Relaxed crystal structures

AuBr (Cmcm), relaxed in r2SCAN+D4:
{"group": "Cmcm", "cell": {"a": 6.493, "b": 6.285, "c": 5.726}, "sites": [["Au", "4a", 0, 0, 0], ["Br", "4c", 0, 0.318, 0.25]]}

AuBr (Cmme), relaxed in r2SCAN+D4:
{"group": "Cmme", "cell": {"a": 5.99, "b": 5.821, "c": 6.465}, "sites": [["Au", "4c", 0, 0, 0], ["Br", "4g", 0, 0.25, 0.3104]]}

Au4BrCl3 (Pmm2), relaxed in r2SCAN+D4:
{"group": "Pmm2", "cell": {"a": 5.997, "b": 5.979, "c": 5.796}, "sites": [["Au", "2g", 0, 0.2526, 0], ["Au", "2h", 0.5, 0.2512, 0.0082], ["Br", "1a", 0, 0, 0.3327], ["Cl", "1b", 0, 0.5, 0.6847], ["Cl", "1c", 0.5, 0, 0.6991], ["Cl", "1d", 0.5, 0.5, 0.3197]]}

LiAuBr2 (R-3m), relaxed in r2SCAN+D4:
{"group": "R-3m", "cell": {"a": 3.931, "c": 23.003}, "sites": [["Au", "3a", 0, 0, 0], ["Li", "3b", 0, 0, 0.5], ["Br", "6c", 0, 0, 0.1047]]}

Au5BrCl4 (C2/m), relaxed in r2SCAN+D4:
{"group": "C2/m", "cell": {"a": 30.01, "b": 6.001, "c": 8.306, "beta": 136.4}, "sites": [["Au", "2a", 0, 0, 0], ["Au", "2b", 0, 0.5, 0], ["Au", "4i", 0.0989, 0, -0.014], ["Au", "4i", 0.1989, 0, -0.0059], ["Au", "4i", 0.2999, 0, 0.0005], ["Au", "4i", 0.3981, 0, -0.0031], ["Cl", "4i", 0.1124, 0, 0.3004], ["Cl", "4i", 0.0855, 0, 0.6716], ["Br", "4i", 0.3167, 0, 0.3363], ["Cl", "4i", 0.2855, 0, 0.682], ["Cl", "4i", 0.5107, 0, 0.3078]]}
